Relaxed structures: Fm-3m Cu(100) on I-42d MgSiAs2(001)

5 cells of Cu(100) on 1 of MgSiAs2(001), with [031] along [100]; the film is strained by +4.6% and +4.6% in the plane and −7.1% along its normal. The learned potential PET-MAD placed the film on the substrate, for up to three pairs of terminations. DFT then relaxed up to 6 Å on each side of the interface, with the rest of the substrate held and the rest of the film rigid, and the same atoms of each slab alone.

The interface (As18Cu35Mg9Si9), relaxed in r2SCAN+rVV10:
71
Lattice="5.9008 0 0 0 5.9008 0 0 0 48" pbc="T T F"
As 1.147 3.676 6.667
Mg 0.344 5.646 8.086
Si 2.47 3.303 8.364
As 4.202 4.504 9.429
As 1.698 1.444 9.525
Mg 5.837 2.935 10.779
Si 2.97 0.004 10.896
As 4.425 1.275 12.211
As 1.448 4.613 12.153
Si 0 0 13.512
Mg 2.95 2.95 13.512
As 1.262 1.475 14.846
As 4.638 4.426 14.846
Mg 2.95 0 16.18
Si 0 2.95 16.18
As 4.426 1.688 17.513
As 1.475 4.213 17.513
Mg 0 0 18.847
Si 2.95 2.95 18.847
As 1.688 1.475 20.181
As 4.213 4.426 20.181
Si 2.95 0 21.515
Mg 0 2.95 21.515
As 4.426 1.262 22.848
As 1.475 4.638 22.848
Si 0 0 24.182
Mg 2.95 2.95 24.182
As 1.247 1.473 25.55
As 4.633 4.411 25.454
Si 5.844 2.972 26.836
Mg 3.023 5.883 26.804
As 1.517 4.188 28.081
As 4.458 1.634 28.219
Mg 0.556 0.321 29.449
Si 2.747 2.744 29.514
As 4.115 4.836 30.118
Cu 1.386 1.997 31.414
Cu 0.123 4.353 31.544
Cu 4.847 0.832 31.59
Cu 2.415 5.596 31.561
Cu 3.65 3.099 31.661
Cu 0.723 0.248 33.191
Cu 5.485 2.567 33.183
Cu 1.847 3.769 33.212
Cu 4.226 4.95 33.227
Cu 3.069 1.395 33.267
Cu 3.667 3.178 34.844
Cu 4.856 0.811 34.865
Cu 1.298 2.001 34.873
Cu 0.102 4.357 34.855
Cu 2.464 5.528 34.868
Cu 0.707 0.225 36.508
Cu 3.067 1.405 36.508
Cu 5.428 2.585 36.508
Cu 1.887 3.765 36.508
Cu 4.247 4.945 36.508
Cu 4.837 0.815 38.136
Cu 1.296 1.996 38.136
Cu 3.656 3.176 38.136
Cu 0.116 4.356 38.136
Cu 2.476 5.536 38.136
Cu 0.705 0.225 39.801
Cu 3.065 1.405 39.801
Cu 5.426 2.585 39.801
Cu 1.885 3.765 39.801
Cu 4.245 4.945 39.801
Cu 4.835 0.815 41.399
Cu 1.294 1.995 41.399
Cu 3.654 3.175 41.399
Cu 0.114 4.356 41.399
Cu 2.474 5.536 41.399

The strained slab of Fm-3m Cu(100) alone (Cu35), relaxed in r2SCAN+rVV10:
35
Lattice="5.9008 0 0 0 5.9008 0 0 0 23.04" pbc="T T F"
Cu 4.825 0.809 6.611
Cu 1.285 1.991 6.61
Cu 3.646 3.169 6.611
Cu 0.104 4.35 6.612
Cu 2.465 5.529 6.61
Cu 0.696 0.22 8.211
Cu 3.054 1.399 8.211
Cu 5.416 2.579 8.212
Cu 1.875 3.759 8.212
Cu 4.234 4.94 8.212
Cu 4.826 0.809 9.87
Cu 1.285 1.989 9.87
Cu 3.646 3.169 9.87
Cu 0.105 4.35 9.869
Cu 2.465 5.53 9.87
Cu 0.695 0.219 11.521
Cu 3.056 1.399 11.521
Cu 5.416 2.579 11.521
Cu 1.875 3.759 11.521
Cu 4.236 4.939 11.521
Cu 4.825 0.809 13.149
Cu 1.285 1.99 13.149
Cu 3.645 3.17 13.149
Cu 0.104 4.35 13.149
Cu 2.465 5.53 13.149
Cu 0.693 0.219 14.814
Cu 3.054 1.399 14.814
Cu 5.414 2.579 14.814
Cu 1.873 3.759 14.814
Cu 4.234 4.94 14.814
Cu 4.823 0.809 16.411
Cu 1.282 1.99 16.411
Cu 3.643 3.17 16.411
Cu 0.102 4.35 16.411
Cu 2.462 5.53 16.411
